Relaxed structures from a DFT study of interstitial O at the coincidence interface of tetragonal WSi2(110) with Ta-terminated WC-type TaN(0001)

They can include metastable forms and reference structures, such as a clean host or a free molecule. Learned potentials proposed many of the starting structures, and made any amorphous part.

A periodic cell (N27OSi48Ta36W24), relaxed in r2SCAN with the first 30 atoms held:
136
Lattice="9.0291 0 0 4.4596 7.8509 0 -0.1231 0.2119 24.719" pbc="T T T"
Si 3.441 1.453 0.026
Si 12.507 6.702 0.018
N 5.983 5.327 20.612
N 1.55 2.692 20.703
N 4.555 2.67 20.68
N 7.56 2.696 20.681
N 3.017 5.288 20.718
N 9.033 5.284 20.68
N 4.517 7.924 20.723
N 7.547 7.917 20.694
N 10.522 7.92 20.73
Ta 7.423 4.5 22.035
Ta 6.108 1.781 22.132
Ta 4.52 4.399 22.071
Ta 9.045 6.99 22.148
Ta 6.052 7.072 22.096
Ta 3.102 1.817 22.225
Ta 9.1 1.89 22.154
Ta 10.508 4.349 22.18
Ta 12.052 7.009 22.234
Si 5.632 5.585 24.294
Si 10.167 2.918 24.442
Si 5.564 3.06 24.399
Si 10.132 5.704 24.447
Si 7.736 6.951 24.427
W 5.571 0.404 24.542
Si 7.836 1.638 24.463
W 3.317 4.338 24.533
W 1.064 0.369 24.561
W 7.966 4.25 24.55
Si 6.863 3.456 2.023
Si 4.591 4.76 2.044
Si 9.1 4.755 2.05
Si 2.326 0.819 2.121
Si 6.857 0.839 2.059
W 9.118 2.132 2.084
W 4.609 2.157 2.078
Si 2.333 3.458 2.059
W 6.838 6.061 2.067
W 11.333 6.067 2.092
Si 4.582 7.381 2.123
Si 9.073 7.376 2.062
W 5.742 0.19 4.342
Si 3.491 1.506 4.348
Si 8 1.508 4.334
Si 5.726 2.805 4.348
Si 10.226 2.801 4.336
W 3.461 4.115 4.337
W 7.974 4.114 4.34
Si 5.72 5.421 4.328
Si 7.946 6.72 4.325
W 1.23 0.185 4.358
Si 10.226 5.425 4.356
Si 12.456 6.723 4.353
Si 2.341 0.849 6.629
Si 6.868 0.848 6.604
W 4.605 2.158 6.611
W 9.119 2.157 6.615
Si 2.341 3.47 6.597
Si 6.866 3.471 6.617
Si 4.572 4.766 6.601
Si 9.089 4.764 6.616
W 6.83 6.087 6.598
W 11.35 6.083 6.62
Si 4.572 7.402 6.618
Si 9.099 7.402 6.602
Si 5.721 5.457 8.837
Si 7.931 6.729 8.816
W 1.238 0.223 8.888
W 5.769 0.203 8.876
Si 3.486 1.521 8.882
Si 8.011 1.524 8.929
Si 5.728 2.809 8.889
Si 10.236 2.832 8.906
W 3.451 4.123 8.869
W 7.965 4.133 8.874
Si 10.226 5.434 8.891
Si 12.48 6.751 8.911
Si 4.594 4.827 10.945
Si 9.035 7.333 10.897
W 4.587 2.168 11.131
W 9.119 2.307 11.139
W 6.815 6.087 11.1
W 11.354 6.083 11.137
Si 2.273 0.784 11.19
Si 6.971 0.798 11.248
Si 2.416 3.503 11.239
Si 6.774 3.511 11.218
Si 9.05 4.855 11.26
Si 4.553 7.45 11.433
O 4.541 0.961 12.883
Ta 2.85 1.918 13.485
Ta 6.212 1.935 13.501
Ta 7.613 4.422 13.548
Ta 10.472 4.425 13.533
Ta 4.496 4.453 13.463
Ta 9.047 6.839 13.479
Ta 6.056 7.042 13.595
Ta 11.985 7.05 13.623
Ta 9.055 1.649 13.668
N 1.504 2.676 15.035
N 4.538 2.708 14.958
N 7.572 2.675 15.035
N 3.006 5.294 14.979
N 6.028 5.296 14.971
N 9.05 5.281 15.031
N 7.498 7.901 14.998
N 10.532 7.896 15.013
N 4.5 7.851 15.077
Ta 3.045 1.804 16.392
Ta 6.047 1.804 16.396
Ta 4.527 4.413 16.38
Ta 7.539 4.415 16.408
Ta 10.548 4.41 16.419
Ta 6.018 7.03 16.427
Ta 9.024 7.044 16.396
Ta 12.031 7.029 16.447
Ta 9.06 1.797 16.458
N 4.538 2.672 17.828
N 7.547 2.675 17.849
N 6.023 5.288 17.825
N 9.041 5.298 17.841
N 7.525 7.92 17.841
N 10.52 7.912 17.85
N 1.542 2.675 17.863
N 3.016 5.291 17.85
N 4.499 7.908 17.873
Ta 4.524 4.426 19.246
Ta 7.532 4.427 19.248
Ta 3.053 1.806 19.286
Ta 6.059 1.808 19.27
Ta 9.065 1.806 19.299
Ta 10.55 4.427 19.291
Ta 6.014 7.049 19.264
Ta 9.03 7.038 19.276
Ta 12.035 7.043 19.31

A periodic cell (N27OSi48Ta36W24), relaxed in r2SCAN with the first 30 atoms held:
136
Lattice="9.0291 0 0 4.4596 7.8509 0 -0.1231 0.2119 24.719" pbc="T T T"
Si 3.441 1.453 0.026
Si 12.507 6.702 0.018
N 5.983 5.327 20.612
N 1.55 2.692 20.703
N 4.555 2.67 20.68
N 7.56 2.696 20.681
N 3.017 5.288 20.718
N 9.033 5.284 20.68
N 4.517 7.924 20.723
N 7.547 7.917 20.694
N 10.522 7.92 20.73
Ta 7.423 4.5 22.035
Ta 6.108 1.781 22.132
Ta 4.52 4.399 22.071
Ta 9.045 6.99 22.148
Ta 6.052 7.072 22.096
Ta 3.102 1.817 22.225
Ta 9.1 1.89 22.154
Ta 10.508 4.349 22.18
Ta 12.052 7.009 22.234
Si 5.632 5.585 24.294
Si 10.167 2.918 24.442
Si 5.564 3.06 24.399
Si 10.132 5.704 24.447
Si 7.736 6.951 24.427
W 5.571 0.404 24.542
Si 7.836 1.638 24.463
W 3.317 4.338 24.533
W 1.064 0.369 24.561
W 7.966 4.25 24.55
Si 6.861 3.434 2.02
Si 4.588 4.738 2.042
Si 9.098 4.733 2.049
Si 2.324 0.797 2.119
Si 6.853 0.817 2.058
W 4.607 2.136 2.077
W 9.115 2.11 2.081
Si 2.33 3.436 2.055
W 6.835 6.039 2.062
W 11.33 6.046 2.088
Si 4.58 7.359 2.121
Si 9.071 7.354 2.058
W 5.737 0.149 4.338
Si 3.486 1.464 4.344
Si 7.995 1.466 4.329
Si 5.719 2.762 4.346
Si 10.221 2.759 4.333
W 3.455 4.074 4.33
W 7.969 4.073 4.335
Si 5.715 5.381 4.321
Si 7.942 6.679 4.319
Si 12.451 6.683 4.35
W 1.225 0.144 4.353
Si 10.22 5.384 4.351
Si 2.334 0.785 6.625
Si 6.861 0.79 6.599
W 4.596 2.097 6.608
W 9.111 2.098 6.61
Si 2.334 3.409 6.59
Si 6.856 3.407 6.606
Si 4.561 4.705 6.585
Si 9.081 4.706 6.612
W 6.822 6.026 6.585
W 11.342 6.024 6.613
Si 4.563 7.344 6.615
Si 9.09 7.341 6.603
Si 5.696 5.364 8.788
Si 7.914 6.65 8.823
W 1.224 0.125 8.877
W 5.757 0.129 8.873
Si 3.474 1.431 8.897
Si 7.996 1.445 8.93
Si 5.719 2.728 8.888
Si 10.234 2.746 8.886
W 3.447 4.041 8.864
W 7.953 4.064 8.859
Si 10.228 5.356 8.887
Si 12.467 6.678 8.907
Si 4.604 4.737 10.936
Si 9.066 7.291 10.919
W 4.601 2.042 11.139
W 9.137 2.199 11.108
Si 9.09 4.732 11.15
W 6.809 5.968 11.086
W 11.368 5.988 11.145
Si 2.326 0.712 11.21
Si 2.428 3.394 11.234
Si 6.786 3.377 11.218
Si 6.88 0.719 11.312
Si 4.543 7.379 11.369
O 7.576 6.257 12.976
Ta 2.981 1.845 13.526
Ta 7.671 4.307 13.501
Ta 10.447 4.435 13.5
Ta 4.497 4.465 13.453
Ta 9.258 7.288 13.49
Ta 6.063 1.889 13.584
Ta 12.021 7.056 13.636
Ta 5.921 7.173 13.599
Ta 9.048 1.716 13.656
N 3.079 0.154 15.014
N 1.524 2.71 15.01
N 4.542 2.706 14.964
N 7.568 2.711 15.038
N 3.005 5.32 14.973
N 6.001 5.316 14.961
N 9.085 5.316 15.003
N 4.504 7.893 15.098
N 10.554 7.97 15.063
Ta 3.049 1.839 16.414
Ta 6.068 1.843 16.433
Ta 4.535 4.447 16.38
Ta 10.556 4.445 16.404
Ta 7.545 4.46 16.383
Ta 6.031 7.058 16.421
Ta 9.034 7.071 16.4
Ta 9.068 1.827 16.456
Ta 12.043 7.061 16.459
N 4.545 2.698 17.841
N 3.021 5.314 17.85
N 6.03 5.314 17.818
N 9.045 5.32 17.83
N 7.53 7.937 17.845
N 1.544 2.698 17.863
N 7.559 2.702 17.851
N 4.507 7.93 17.875
N 10.53 7.93 17.865
Ta 4.526 4.439 19.247
Ta 7.537 4.44 19.242
Ta 3.055 1.818 19.292
Ta 6.063 1.82 19.28
Ta 9.069 1.818 19.3
Ta 10.552 4.439 19.287
Ta 9.034 7.049 19.277
Ta 6.017 7.06 19.264
Ta 12.039 7.053 19.314

A periodic cell (N27OSi48Ta36W24), relaxed in r2SCAN with the first 30 atoms held:
136
Lattice="9.0291 0 0 4.4596 7.8509 0 -0.1231 0.2119 24.719" pbc="T T T"
Si 3.441 1.453 0.026
Si 12.507 6.702 0.018
N 5.983 5.327 20.612
N 1.55 2.692 20.703
N 4.555 2.67 20.68
N 7.56 2.696 20.681
N 3.017 5.288 20.718
N 9.033 5.284 20.68
N 4.517 7.924 20.723
N 7.547 7.917 20.694
N 10.522 7.92 20.73
Ta 7.423 4.5 22.035
Ta 6.108 1.781 22.132
Ta 4.52 4.399 22.071
Ta 9.045 6.99 22.148
Ta 6.052 7.072 22.096
Ta 3.102 1.817 22.225
Ta 9.1 1.89 22.154
Ta 10.508 4.349 22.18
Ta 12.052 7.009 22.234
Si 5.632 5.585 24.294
Si 10.167 2.918 24.442
Si 5.564 3.06 24.399
Si 10.132 5.704 24.447
Si 7.736 6.951 24.427
W 5.571 0.404 24.542
Si 7.836 1.638 24.463
W 3.317 4.338 24.533
W 1.064 0.369 24.561
W 7.966 4.25 24.55
Si 6.87 3.437 2.021
Si 4.597 4.741 2.041
Si 9.107 4.736 2.047
Si 2.333 0.8 2.119
Si 6.862 0.82 2.057
W 4.615 2.139 2.077
W 9.124 2.113 2.082
Si 2.339 3.44 2.056
W 6.844 6.042 2.063
W 11.339 6.048 2.09
Si 4.589 7.362 2.12
Si 9.079 7.357 2.058
W 5.753 0.154 4.338
Si 3.502 1.47 4.343
Si 8.012 1.472 4.329
Si 5.736 2.769 4.343
Si 10.238 2.766 4.33
W 3.472 4.08 4.333
W 7.985 4.078 4.334
Si 5.732 5.386 4.323
Si 10.236 5.389 4.35
Si 7.957 6.684 4.32
Si 12.469 6.689 4.347
W 1.242 0.149 4.354
Si 2.359 0.795 6.62
Si 6.883 0.799 6.594
W 4.62 2.105 6.609
W 9.133 2.11 6.609
Si 2.359 3.416 6.591
Si 6.879 3.416 6.605
Si 4.589 4.715 6.594
Si 9.105 4.711 6.61
W 6.849 6.029 6.591
W 11.368 6.033 6.612
Si 9.113 7.348 6.597
Si 4.592 7.353 6.614
Si 5.743 5.385 8.827
Si 7.95 6.662 8.816
W 1.253 0.143 8.873
W 5.785 0.139 8.868
Si 3.502 1.436 8.886
Si 8.027 1.453 8.907
Si 5.744 2.742 8.891
Si 10.27 2.75 8.895
W 3.477 4.051 8.86
W 7.995 4.07 8.879
Si 10.267 5.365 8.87
Si 12.504 6.694 8.887
Si 4.622 4.747 10.935
Si 9.036 7.305 10.899
W 4.624 2.038 11.135
W 9.166 2.185 11.102
W 6.827 5.991 11.109
W 11.417 5.964 11.125
Si 2.466 3.364 11.234
Si 6.808 3.391 11.232
Si 9.042 4.731 11.156
Si 2.358 0.685 11.266
Si 6.941 0.759 11.254
Si 4.588 7.38 11.366
O 10.476 6.239 12.965
Ta 10.419 4.289 13.473
Ta 7.633 4.426 13.526
Ta 4.504 4.459 13.457
Ta 8.847 7.33 13.49
Ta 2.992 1.878 13.557
Ta 6.056 1.853 13.56
Ta 6.035 7.059 13.606
Ta 12.136 7.128 13.618
Ta 9.045 1.705 13.655
N 6.034 0.134 15.027
N 1.501 2.703 15.03
N 4.531 2.708 14.968
N 7.544 2.702 15.01
N 3.039 5.306 14.979
N 6.038 5.316 14.966
N 9.014 5.299 15.005
N 7.493 7.971 15.042
N 4.502 7.883 15.093
Ta 3.027 1.839 16.429
Ta 6.045 1.833 16.421
Ta 4.523 4.443 16.383
Ta 7.533 4.442 16.395
Ta 10.542 4.449 16.392
Ta 6.013 7.058 16.439
Ta 9.02 7.062 16.4
Ta 12.021 7.051 16.441
Ta 9.055 1.818 16.455
N 4.533 2.695 17.842
N 7.548 2.692 17.849
N 3.01 5.312 17.843
N 6.018 5.309 17.826
N 9.04 5.315 17.83
N 1.532 2.698 17.863
N 4.493 7.924 17.874
N 7.519 7.935 17.855
N 10.518 7.923 17.854
Ta 4.521 4.437 19.248
Ta 7.532 4.437 19.245
Ta 3.05 1.816 19.296
Ta 6.058 1.817 19.278
Ta 9.062 1.816 19.299
Ta 10.546 4.437 19.284
Ta 9.028 7.047 19.277
Ta 6.011 7.057 19.269
Ta 12.033 7.051 19.308

A periodic cell (N27OSi48Ta36W24), relaxed in r2SCAN with the first 30 atoms held:
136
Lattice="9.0291 0 0 4.4596 7.8509 0 -0.1231 0.2119 24.719" pbc="T T T"
Si 3.441 1.453 0.026
Si 12.507 6.702 0.018
N 5.983 5.327 20.612
N 1.55 2.692 20.703
N 4.555 2.67 20.68
N 7.56 2.696 20.681
N 3.017 5.288 20.718
N 9.033 5.284 20.68
N 4.517 7.924 20.723
N 7.547 7.917 20.694
N 10.522 7.92 20.73
Ta 7.423 4.5 22.035
Ta 6.108 1.781 22.132
Ta 4.52 4.399 22.071
Ta 9.045 6.99 22.148
Ta 6.052 7.072 22.096
Ta 3.102 1.817 22.225
Ta 9.1 1.89 22.154
Ta 10.508 4.349 22.18
Ta 12.052 7.009 22.234
Si 5.632 5.585 24.294
Si 10.167 2.918 24.442
Si 5.564 3.06 24.399
Si 10.132 5.704 24.447
Si 7.736 6.951 24.427
W 5.571 0.404 24.542
Si 7.836 1.638 24.463
W 3.317 4.338 24.533
W 1.064 0.369 24.561
W 7.966 4.25 24.55
Si 6.888 3.494 2.024
Si 4.619 4.799 2.04
Si 9.127 4.795 2.04
Si 2.353 0.859 2.123
Si 6.883 0.877 2.055
W 4.634 2.195 2.068
W 9.147 2.173 2.079
Si 2.361 3.496 2.061
W 6.866 6.1 2.065
W 11.358 6.105 2.092
Si 4.608 7.42 2.119
Si 9.1 7.415 2.067
W 5.791 0.265 4.337
Si 3.539 1.579 4.346
Si 8.05 1.58 4.333
Si 5.776 2.878 4.336
Si 10.279 2.874 4.329
W 3.513 4.188 4.332
W 8.026 4.188 4.327
Si 5.771 5.496 4.332
Si 7.997 6.795 4.323
Si 12.508 6.799 4.348
W 1.28 0.258 4.352
Si 10.278 5.5 4.351
Si 2.416 0.953 6.624
Si 6.941 0.954 6.604
W 4.678 2.263 6.603
W 9.194 2.261 6.6
Si 2.417 3.58 6.603
Si 6.942 3.579 6.597
Si 4.647 4.88 6.597
Si 9.173 4.881 6.581
W 6.907 6.199 6.591
W 11.424 6.196 6.608
Si 4.646 7.506 6.619
Si 9.171 7.508 6.614
Si 5.82 2.955 8.828
W 8.09 4.277 8.806
Si 5.815 5.595 8.831
W 5.852 0.349 8.887
W 1.33 0.36 8.891
Si 3.575 1.66 8.878
Si 8.11 1.655 8.912
Si 10.341 2.969 8.886
W 3.554 4.268 8.858
Si 10.327 5.577 8.892
Si 8.063 6.882 8.863
Si 12.562 6.891 8.916
Si 7.012 3.678 10.945
Si 4.697 5.076 11.011
Si 2.458 0.933 11.142
W 4.804 2.382 11.112
W 9.266 2.432 11.125
W 6.947 6.247 11.056
W 11.433 6.204 11.127
Si 9.19 7.679 11.096
Si 2.561 3.609 11.247
Si 9.154 5.022 11.245
Si 7.077 1.01 11.317
Si 4.638 7.609 11.405
O 5.9 3.351 12.839
Ta 2.877 1.775 13.52
Ta 4.25 4.39 13.481
Ta 7.606 4.362 13.471
Ta 10.407 4.35 13.51
Ta 8.958 6.858 13.533
Ta 5.816 1.487 13.61
Ta 8.915 1.642 13.629
Ta 6.005 6.939 13.566
Ta 11.988 6.99 13.638
N 1.432 2.594 15.002
N 4.438 2.571 15.001
N 7.49 2.578 15.01
N 2.93 5.231 15.018
N 5.95 5.223 14.959
N 8.98 5.19 15.01
N 7.432 7.831 14.995
N 4.443 7.82 15.07
N 10.447 7.785 15.073
Ta 2.979 1.737 16.409
Ta 5.993 1.734 16.426
Ta 9.001 1.737 16.442
Ta 7.471 4.346 16.38
Ta 4.471 4.351 16.383
Ta 10.493 4.353 16.414
Ta 5.962 6.969 16.417
Ta 8.962 6.964 16.425
Ta 11.976 6.969 16.459
N 4.497 2.63 17.84
N 7.508 2.636 17.843
N 5.985 5.242 17.817
N 8.999 5.247 17.838
N 7.481 7.873 17.849
N 1.5 2.633 17.86
N 2.976 5.248 17.855
N 4.461 7.866 17.872
N 10.486 7.864 17.872
Ta 4.503 4.404 19.248
Ta 7.51 4.403 19.241
Ta 3.031 1.785 19.292
Ta 6.038 1.785 19.278
Ta 9.044 1.785 19.295
Ta 10.528 4.403 19.289
Ta 5.99 7.027 19.262
Ta 9.007 7.013 19.284
Ta 12.016 7.02 19.315

A periodic cell (N27OSi48Ta36W24), relaxed in r2SCAN with the first 30 atoms held:
136
Lattice="9.0291 0 0 4.4596 7.8509 0 -0.1231 0.2119 24.719" pbc="T T T"
Si 3.441 1.453 0.026
Si 12.507 6.702 0.018
N 5.983 5.327 20.612
N 1.55 2.692 20.703
N 4.555 2.67 20.68
N 7.56 2.696 20.681
N 3.017 5.288 20.718
N 9.033 5.284 20.68
N 4.517 7.924 20.723
N 7.547 7.917 20.694
N 10.522 7.92 20.73
Ta 7.423 4.5 22.035
Ta 6.108 1.781 22.132
Ta 4.52 4.399 22.071
Ta 9.045 6.99 22.148
Ta 6.052 7.072 22.096
Ta 3.102 1.817 22.225
Ta 9.1 1.89 22.154
Ta 10.508 4.349 22.18
Ta 12.052 7.009 22.234
Si 5.632 5.585 24.294
Si 10.167 2.918 24.442
Si 5.564 3.06 24.399
Si 10.132 5.704 24.447
Si 7.736 6.951 24.427
W 5.571 0.404 24.542
Si 7.836 1.638 24.463
W 3.317 4.338 24.533
W 1.064 0.369 24.561
W 7.966 4.25 24.55
Si 6.885 3.447 2.023
Si 9.123 4.747 2.045
Si 4.614 4.753 2.04
Si 2.35 0.811 2.12
Si 6.878 0.831 2.056
W 4.631 2.149 2.07
W 9.142 2.125 2.076
Si 2.356 3.45 2.058
W 6.861 6.053 2.059
W 11.354 6.059 2.088
Si 4.605 7.372 2.12
Si 9.095 7.368 2.061
W 1.273 0.169 4.348
W 5.783 0.175 4.331
Si 3.533 1.491 4.344
Si 8.042 1.492 4.327
Si 5.768 2.79 4.341
Si 10.271 2.787 4.325
W 3.505 4.1 4.324
W 8.017 4.1 4.329
Si 5.763 5.407 4.325
Si 7.988 6.705 4.319
Si 12.5 6.709 4.347
Si 10.268 5.41 4.353
Si 2.404 0.826 6.616
Si 6.931 0.828 6.589
W 4.665 2.137 6.596
W 9.182 2.137 6.592
Si 2.404 3.449 6.588
Si 6.927 3.449 6.609
Si 4.635 4.747 6.592
Si 9.152 4.744 6.607
W 6.893 6.064 6.586
W 11.411 6.062 6.602
Si 4.635 7.38 6.619
Si 9.156 7.377 6.599
W 5.836 0.176 8.843
W 3.536 4.094 8.848
Si 5.803 5.42 8.825
Si 8.018 6.704 8.836
W 1.313 0.181 8.872
Si 3.561 1.481 8.876
Si 8.103 1.502 8.887
Si 5.81 2.785 8.878
Si 10.332 2.804 8.882
W 8.053 4.106 8.856
Si 10.307 5.406 8.88
Si 12.553 6.72 8.898
Si 4.696 4.779 10.952
Si 9.17 7.366 10.955
W 4.704 2.09 11.117
W 9.301 2.251 11.084
W 6.888 6.029 11.082
W 11.434 6.048 11.13
Si 2.45 0.716 11.214
Si 7.028 0.827 11.171
Si 6.925 3.407 11.206
Si 2.527 3.456 11.221
Si 9.128 4.828 11.23
Si 4.642 7.401 11.314
O 7.348 0.913 12.977
Ta 2.896 1.822 13.519
Ta 4.433 4.436 13.463
Ta 7.57 4.416 13.535
Ta 10.425 4.395 13.507
Ta 9.002 7.007 13.474
Ta 5.782 1.97 13.598
Ta 12.035 6.869 13.637
Ta 6.011 7.07 13.562
Ta 9.063 1.748 13.664
N 1.458 2.676 15.033
N 4.45 2.691 15.02
N 7.505 2.708 15.031
N 2.958 5.268 15.017
N 5.994 5.301 14.968
N 9.014 5.291 14.985
N 7.475 7.927 14.986
N 10.443 7.888 15.029
N 4.475 7.871 15.069
Ta 2.998 1.81 16.421
Ta 6.017 1.801 16.419
Ta 9.018 1.801 16.449
Ta 4.49 4.423 16.402
Ta 7.5 4.425 16.399
Ta 10.517 4.413 16.419
Ta 5.986 7.032 16.417
Ta 8.993 7.043 16.4
Ta 11.994 7.038 16.445
N 4.51 2.677 17.847
N 7.525 2.677 17.849
N 5.999 5.295 17.827
N 9.018 5.3 17.837
N 7.497 7.919 17.846
N 1.513 2.679 17.866
N 2.99 5.296 17.855
N 4.475 7.912 17.869
N 10.499 7.91 17.856
Ta 7.52 4.429 19.246
Ta 3.039 1.807 19.295
Ta 6.046 1.809 19.277
Ta 9.052 1.807 19.298
Ta 4.51 4.429 19.252
Ta 10.535 4.429 19.291
Ta 9.017 7.038 19.278
Ta 12.023 7.043 19.309
Ta 6 7.051 19.263

A periodic cell (N27OSi48Ta36W24), relaxed in r2SCAN with the first 30 atoms held:
136
Lattice="9.0291 0 0 4.4596 7.8509 0 -0.1231 0.2119 24.719" pbc="T T T"
Si 3.441 1.453 0.026
Si 12.507 6.702 0.018
N 5.983 5.327 20.612
N 1.55 2.692 20.703
N 4.555 2.67 20.68
N 7.56 2.696 20.681
N 3.017 5.288 20.718
N 9.033 5.284 20.68
N 4.517 7.924 20.723
N 7.547 7.917 20.694
N 10.522 7.92 20.73
Ta 7.423 4.5 22.035
Ta 6.108 1.781 22.132
Ta 4.52 4.399 22.071
Ta 9.045 6.99 22.148
Ta 6.052 7.072 22.096
Ta 3.102 1.817 22.225
Ta 9.1 1.89 22.154
Ta 10.508 4.349 22.18
Ta 12.052 7.009 22.234
Si 5.632 5.585 24.294
Si 10.167 2.918 24.442
Si 5.564 3.06 24.399
Si 10.132 5.704 24.447
Si 7.736 6.951 24.427
W 5.571 0.404 24.542
Si 7.836 1.638 24.463
W 3.317 4.338 24.533
W 1.064 0.369 24.561
W 7.966 4.25 24.55
Si 6.884 3.447 2.017
Si 9.123 4.747 2.04
Si 4.613 4.753 2.035
Si 2.348 0.81 2.116
Si 6.878 0.831 2.052
W 4.631 2.15 2.068
W 9.141 2.124 2.074
Si 2.355 3.45 2.053
W 6.86 6.053 2.056
W 11.354 6.058 2.086
Si 4.604 7.372 2.116
Si 9.094 7.368 2.055
W 1.272 0.168 4.344
W 5.783 0.176 4.325
Si 3.532 1.49 4.334
Si 8.041 1.492 4.322
Si 5.766 2.789 4.334
Si 10.268 2.786 4.319
W 3.502 4.1 4.32
W 8.016 4.1 4.323
Si 5.76 5.406 4.312
Si 10.268 5.41 4.343
Si 7.989 6.705 4.309
Si 12.498 6.708 4.342
Si 2.403 0.828 6.607
Si 6.931 0.827 6.581
W 4.666 2.132 6.591
W 9.178 2.135 6.588
Si 2.399 3.445 6.579
Si 6.927 3.447 6.597
Si 4.631 4.746 6.578
Si 9.154 4.743 6.589
W 6.893 6.064 6.572
W 11.408 6.066 6.6
Si 4.633 7.381 6.612
Si 9.161 7.382 6.583
Si 5.803 2.775 8.849
W 3.522 4.088 8.819
W 8.053 4.108 8.836
Si 5.798 5.425 8.795
Si 8.036 6.713 8.767
W 1.316 0.181 8.863
W 5.841 0.176 8.86
Si 3.553 1.488 8.885
Si 8.091 1.488 8.902
Si 10.32 2.798 8.875
Si 10.308 5.401 8.884
Si 12.548 6.723 8.892
Si 4.662 4.743 10.897
Si 9.126 7.358 10.917
W 6.896 6.051 11.003
W 4.701 2.133 11.11
W 9.268 2.245 11.092
Si 6.969 3.344 11.087
W 11.454 6.026 11.127
Si 2.451 0.713 11.232
Si 2.501 3.442 11.234
Si 9.117 4.835 11.243
Si 6.986 0.788 11.345
Si 4.606 7.478 11.313
O 5.946 5.32 12.651
Ta 2.913 1.834 13.524
Ta 4.356 4.387 13.518
Ta 10.426 4.409 13.511
Ta 9.029 7.04 13.456
Ta 8.943 1.7 13.64
Ta 5.956 1.842 13.573
Ta 7.514 4.407 13.567
Ta 11.963 7.04 13.612
Ta 5.997 7.067 13.627
N 1.449 2.666 15.001
N 4.469 2.681 14.985
N 7.507 2.698 15.027
N 2.955 5.285 14.997
N 9.005 5.28 14.978
N 7.465 7.939 14.995
N 10.464 7.913 15.014
N 5.997 5.302 15.077
N 4.483 7.872 15.068
Ta 2.999 1.808 16.41
Ta 6.015 1.807 16.423
Ta 9.021 1.802 16.445
Ta 4.486 4.421 16.414
Ta 7.5 4.425 16.421
Ta 10.508 4.417 16.406
Ta 5.985 7.036 16.447
Ta 8.988 7.045 16.398
Ta 11.997 7.036 16.444
N 4.511 2.674 17.846
N 5.998 5.295 17.843
N 9.017 5.303 17.839
N 1.511 2.679 17.859
N 7.524 2.677 17.855
N 2.986 5.299 17.854
N 4.472 7.913 17.875
N 7.501 7.922 17.851
N 10.498 7.912 17.856
Ta 3.039 1.808 19.293
Ta 6.046 1.808 19.279
Ta 9.051 1.808 19.298
Ta 4.509 4.428 19.257
Ta 7.521 4.429 19.253
Ta 10.535 4.429 19.289
Ta 9.017 7.039 19.278
Ta 12.022 7.044 19.311
Ta 6 7.052 19.272
